Relaxed surfaces of Sc4Sb3Se (Cmmm)

Miller indices refer to the conventional cell with roughly a = 8.2 Å, b = 11.6 Å, c = 4.1 Å. A slab's termination, or an adsorbate's site, needn't be the most stable one. Unless it was free, the lattice is the bulk crystal's, which may come from another functional.

A (201) slab with H added as an adsorbate (1 H, 9 Sb, 12 Sc and 3 Se atoms), relaxed in r2SCAN with the first 16 atoms held:
25
Lattice="8.1787 0 0 0.0139 8.1786 0 0 0 20.7524" pbc="T T F"
Sb 7.168 3.053 6.028
Sb 3.065 7.163 6.028
Sb 7.172 7.16 6.079
Sc 5.086 1.04 6.34
Se 3.053 3.048 6.312
Sc 1.049 5.085 6.34
Sc 5.097 5.088 6.351
Sc 1.033 1.031 6.469
Se 1.023 1.021 9.126
Sb 5.112 1.021 9.126
Sc 3.05 3.044 9.136
Sc 7.188 3.038 9.126
Sb 1.03 5.11 9.126
Sb 5.119 5.11 9.126
Sc 3.05 7.183 9.126
Sc 7.189 7.176 9.116
Sc 1.004 0.996 11.793
Sc 5.137 1 11.929
Sc 1.015 5.129 11.929
Se 7.217 7.199 11.889
Sb 3.048 3.036 12.146
Sc 5.162 5.148 12.121
Sb 7.194 3.03 12.168
Sb 3.048 7.183 12.169
H 5.385 5.37 13.913

A (201) slab with H added as an adsorbate (1 H, 9 Sb, 12 Sc and 3 Se atoms), relaxed in r2SCAN with the first 16 atoms held:
25
Lattice="8.1787 0 0 0.0139 8.1786 0 0 0 20.7524" pbc="T T F"
Sb 7.168 3.053 6.028
Sb 3.065 7.163 6.028
Sb 7.172 7.16 6.079
Sc 5.086 1.04 6.34
Se 3.053 3.048 6.312
Sc 1.049 5.085 6.34
Sc 5.097 5.088 6.351
Sc 1.033 1.031 6.469
Se 1.023 1.021 9.126
Sb 5.112 1.021 9.126
Sc 3.05 3.044 9.136
Sc 7.188 3.038 9.126
Sb 1.03 5.11 9.126
Sb 5.119 5.11 9.126
Sc 3.05 7.183 9.126
Sc 7.189 7.176 9.116
Sc 1.164 0.998 11.777
Se 7.189 7.371 11.776
Sc 4.958 0.993 11.906
Sb 7.164 2.8 12.039
Sc 5.448 5.142 12.038
Sc 0.685 5.143 12.061
Sb 3.054 3.174 12.166
Sb 3.061 7.02 12.208
H 7.144 5.161 13.177

A (201) slab with NH2 added as an adsorbate (2 H, 1 N, 9 Sb, 12 Sc and 3 Se atoms), relaxed in r2SCAN with the first 16 atoms held:
27
Lattice="8.1787 0 0 0.0139 8.1786 0 0 0 20.7524" pbc="T T F"
Sb 7.168 3.053 6.028
Sb 3.065 7.163 6.028
Sb 7.172 7.16 6.079
Sc 5.086 1.04 6.34
Se 3.053 3.048 6.312
Sc 1.049 5.085 6.34
Sc 5.097 5.088 6.351
Sc 1.033 1.031 6.469
Se 1.023 1.021 9.126
Sb 5.112 1.021 9.126
Sc 3.05 3.044 9.136
Sc 7.188 3.038 9.126
Sb 1.03 5.11 9.126
Sb 5.119 5.11 9.126
Sc 3.05 7.183 9.126
Sc 7.189 7.176 9.116
Sc 1.008 1.003 11.788
Sc 5.128 1.006 11.917
Sc 1.016 5.123 11.916
Se 7.222 7.208 11.887
Sb 3.041 3.034 12.134
Sb 7.197 3.025 12.165
Sb 3.04 7.189 12.166
Sc 5.168 5.157 12.324
N 5.276 5.264 14.293
H 5.868 4.698 14.889
H 4.68 5.823 14.89

A (201) slab with NH2 added as an adsorbate (2 H, 1 N, 9 Sb, 12 Sc and 3 Se atoms), relaxed in r2SCAN with the first 16 atoms held:
27
Lattice="8.1787 0 0 0.0139 8.1786 0 0 0 20.7524" pbc="T T F"
Sb 7.168 3.053 6.028
Sb 3.065 7.163 6.028
Sb 7.172 7.16 6.079
Sc 5.086 1.04 6.34
Se 3.053 3.048 6.312
Sc 1.049 5.085 6.34
Sc 5.097 5.088 6.351
Sc 1.033 1.031 6.469
Se 1.023 1.021 9.126
Sb 5.112 1.021 9.126
Sc 3.05 3.044 9.136
Sc 7.188 3.038 9.126
Sb 1.03 5.11 9.126
Sb 5.119 5.11 9.126
Sc 3.05 7.183 9.126
Sc 7.189 7.176 9.116
Se 7.189 7.391 11.744
Sc 1.185 0.998 11.767
Sc 4.941 0.995 11.897
Sb 7.166 2.774 11.994
Sc 5.461 5.144 12.135
Sb 3.053 3.184 12.19
Sc 0.664 5.15 12.166
Sb 3.062 7.019 12.228
N 7.141 5.267 13.671
H 7.138 6.138 14.2
H 7.135 4.508 14.349

A (201) slab (9 Sb, 12 Sc and 3 Se atoms), relaxed in r2SCAN with the first 16 atoms held:
24
Lattice="8.1787 0 0 0.0139 8.1786 0 0 0 20.7524" pbc="T T F"
Sb 7.168 3.053 6.028
Sb 3.065 7.163 6.028
Sb 7.172 7.16 6.079
Sc 5.086 1.04 6.34
Se 3.053 3.048 6.312
Sc 1.049 5.085 6.34
Sc 5.097 5.088 6.351
Sc 1.033 1.031 6.469
Se 1.023 1.021 9.126
Sb 5.112 1.021 9.126
Sc 3.05 3.044 9.136
Sc 7.188 3.038 9.126
Sb 1.03 5.11 9.126
Sb 5.119 5.11 9.126
Sc 3.05 7.183 9.126
Sc 7.189 7.176 9.116
Sc 1.011 1.007 11.783
Sc 5.136 0.999 11.913
Sc 1.01 5.132 11.912
Sc 5.139 5.127 11.902
Se 7.183 7.169 11.94
Sb 3.063 3.057 12.172
Sb 7.172 3.054 12.223
Sb 3.069 7.164 12.224

A (010) slab (6 Sb, 8 Sc and 2 Se atoms), relaxed in r2SCAN with the first 8 atoms held:
16
Lattice="4.0903 0 0 0 8.1906 0 0 0 23.6093" pbc="T T F"
Sb 0 2.068 6.107
Sb 0 6.122 6.107
Sc 2.045 0 6.337
Sc 2.045 4.095 6.463
Sb 2.045 0 9.131
Sc 0 2.093 9.131
Se 2.045 4.095 9.131
Sc 0 6.097 9.131
Sb 0 2.053 11.988
Sc 2.045 4.095 12.048
Sb 0 6.137 11.988
Sc 2.045 0 12.079
Sc 0 2.023 14.764
Sc 0 6.168 14.764
Se 2.045 0 14.937
Sb 2.045 4.095 15.143

A (010) slab (6 Sb, 8 Sc and 2 Se atoms), relaxed in r2SCAN with the first 8 atoms held:
16
Lattice="4.0903 0 0 0 8.1906 0 0 0 23.6093" pbc="T T F"
Sb 2.045 4.095 5.976
Se 2.045 0 6.164
Sc 0 2.025 6.32
Sc 0 6.166 6.32
Sc 2.045 0 9.047
Sb 0 2.048 9.089
Sc 2.045 4.095 9.131
Sb 0 6.143 9.089
Sb 2.045 0 11.914
Se 2.045 4.095 11.918
Sc 0 2.09 12.018
Sc 0 6.101 12.018
Sc 2.045 4.095 14.602
Sc 2.045 0 14.716
Sb 0 2.069 15
Sb 0 6.121 15

A (010) slab with H added as an adsorbate (1 H, 12 Sb, 16 Sc and 4 Se atoms), relaxed in r2SCAN with the first 16 atoms held:
33
Lattice="8.1806 0 0 0 8.1906 0 0 0 23.6093" pbc="T T F"
Sb 0 2.068 6.107
Sb 4.09 2.068 6.107
Sb 0 6.122 6.107
Sb 4.09 6.122 6.107
Sc 2.045 0 6.337
Sc 6.135 0 6.337
Sc 2.045 4.095 6.463
Sc 6.135 4.095 6.463
Sb 2.045 0 9.131
Sb 6.135 0 9.131
Sc 0 2.093 9.131
Sc 4.09 2.093 9.131
Se 2.045 4.095 9.131
Se 6.135 4.095 9.131
Sc 0 6.097 9.131
Sc 4.09 6.097 9.131
Sb 0 2.049 11.968
Sb 4.09 2.047 11.998
Sc 2.056 4.097 12.048
Sc 6.125 4.097 12.048
Sb 0 6.128 11.99
Sb 4.09 6.131 12.041
Sc 2.054 8.173 12.08
Sc 6.127 8.173 12.08
Sc 0 1.995 14.746
Sc 4.09 2.018 14.79
Sc 0 6.156 14.776
Se 1.996 0.024 14.887
Se 6.185 0.024 14.887
Sc 4.09 6.187 15.036
Sb 2.023 4.062 15.115
Sb 6.157 4.062 15.115
H 4.09 6.622 16.798

A (010) slab with H added as an adsorbate (1 H, 12 Sb, 16 Sc and 4 Se atoms), relaxed in r2SCAN with the first 16 atoms held:
33
Lattice="8.1806 0 0 0 8.1906 0 0 0 23.6093" pbc="T T F"
Sb 0 2.068 6.107
Sb 4.09 2.068 6.107
Sb 0 6.122 6.107
Sb 4.09 6.122 6.107
Sc 2.045 0 6.337
Sc 6.135 0 6.337
Sc 2.045 4.095 6.463
Sc 6.135 4.095 6.463
Sb 2.045 0 9.131
Sb 6.135 0 9.131
Sc 0 2.093 9.131
Sc 4.09 2.093 9.131
Se 2.045 4.095 9.131
Se 6.135 4.095 9.131
Sc 0 6.097 9.131
Sc 4.09 6.097 9.131
Sc 2.045 0.009 12.048
Sc 2.045 4.092 11.994
Sb 4.104 6.135 11.957
Sb 8.167 6.135 11.957
Sc 6.135 0.011 12.09
Sb 0.004 2.055 12.073
Sb 4.087 2.055 12.073
Sc 6.135 4.079 12.063
Sc 4.26 6.181 14.727
Sc 8.01 6.181 14.727
Se 2.045 7.987 14.763
Se 6.135 0.008 14.946
Sc 0.369 2.077 14.959
Sc 3.721 2.077 14.959
Sb 2.045 4.402 14.959
Sb 6.135 3.968 15.158
H 2.045 2.051 16.091

A (010) slab with NH2 added as an adsorbate (2 H, 1 N, 12 Sb, 16 Sc and 4 Se atoms), relaxed in r2SCAN with the first 16 atoms held:
35
Lattice="8.1806 0 0 0 8.1906 0 0 0 23.6093" pbc="T T F"
Sb 0 2.068 6.107
Sb 4.09 2.068 6.107
Sb 0 6.122 6.107
Sb 4.09 6.122 6.107
Sc 2.045 0 6.337
Sc 6.135 0 6.337
Sc 2.045 4.095 6.463
Sc 6.135 4.095 6.463
Sb 2.045 0 9.131
Sb 6.135 0 9.131
Sc 0 2.093 9.131
Sc 4.09 2.093 9.131
Se 2.045 4.095 9.131
Se 6.135 4.095 9.131
Sc 0 6.097 9.131
Sc 4.09 6.097 9.131
Sc 2.047 0 12.038
Sc 6.133 0 12.039
Sb 4.09 2.081 11.951
Sb 4.09 6.11 11.951
Sb 0 2.043 12.093
Sc 2.017 4.095 12.071
Sc 6.163 4.095 12.071
Sb 0 6.147 12.093
Se 2.31 0 14.739
Se 5.87 0 14.739
Sc 4.09 2.147 14.722
Sc 4.09 6.044 14.722
Sc 0 1.714 15.036
Sc 0 6.477 15.036
Sb 1.944 4.095 15.177
Sb 6.236 4.095 15.177
N -0.001 0 16.514
H 0.818 0 17.119
H 7.362 0 17.119

A (010) slab with NH2 added as an adsorbate (2 H, 1 N, 12 Sb, 16 Sc and 4 Se atoms), relaxed in r2SCAN with the first 16 atoms held:
35
Lattice="8.1806 0 0 0 8.1906 0 0 0 23.6093" pbc="T T F"
Sb 0 2.068 6.107
Sb 4.09 2.068 6.107
Sb 0 6.122 6.107
Sb 4.09 6.122 6.107
Sc 2.045 0 6.337
Sc 6.135 0 6.337
Sc 2.045 4.095 6.463
Sc 6.135 4.095 6.463
Sb 2.045 0 9.131
Sb 6.135 0 9.131
Sc 0 2.093 9.131
Sc 4.09 2.093 9.131
Se 2.045 4.095 9.131
Se 6.135 4.095 9.131
Sc 0 6.097 9.131
Sc 4.09 6.097 9.131
Sb 4.088 2.064 11.983
Sc 2.03 4.092 12.043
Sc 6.15 4.089 12.041
Sb 4.089 6.142 11.964
Sb 8.179 6.145 11.991
Sc 2.03 0.023 12.072
Sc 6.145 0.021 12.073
Sb -0.001 2.061 12.077
Sc 4.093 6.183 14.74
Sc 4.091 2.04 14.757
Sc 0.002 6.164 14.773
Se 2.096 8.164 14.902
Se 6.07 8.157 14.874
Sb 2.074 4.137 15.093
Sb 6.117 4.125 15.122
Sc 0.004 1.981 15.215
N 0.071 1.666 17.163
H 0.779 1.16 17.679
H 7.617 2.089 17.83

A (010) slab (12 Sb, 16 Sc and 4 Se atoms), relaxed in r2SCAN with the first 16 atoms held:
32
Lattice="8.1806 0 0 0 8.1906 0 0 0 23.6093" pbc="T T F"
Sb 0 2.068 6.107
Sb 4.09 2.068 6.107
Sb 0 6.122 6.107
Sb 4.09 6.122 6.107
Sc 2.045 0 6.337
Sc 6.135 0 6.337
Sc 2.045 4.095 6.463
Sc 6.135 4.095 6.463
Sb 2.045 0 9.131
Sb 6.135 0 9.131
Sc 0 2.093 9.131
Sc 4.09 2.093 9.131
Se 2.045 4.095 9.131
Se 6.135 4.095 9.131
Sc 0 6.097 9.131
Sc 4.09 6.097 9.131
Sb 0 2.054 11.988
Sb 4.09 2.053 11.987
Sc 2.046 4.095 12.048
Sc 6.134 4.095 12.048
Sb 0 6.136 11.988
Sb 4.09 6.138 11.987
Sc 2.044 0 12.079
Sc 6.136 0 12.079
Sc 0 2.025 14.764
Sc 4.09 2.022 14.762
Sc 0 6.165 14.764
Sc 4.09 6.168 14.762
Se 2.045 0 14.936
Se 6.135 0 14.937
Sb 2.047 4.095 15.143
Sb 6.134 4.095 15.144
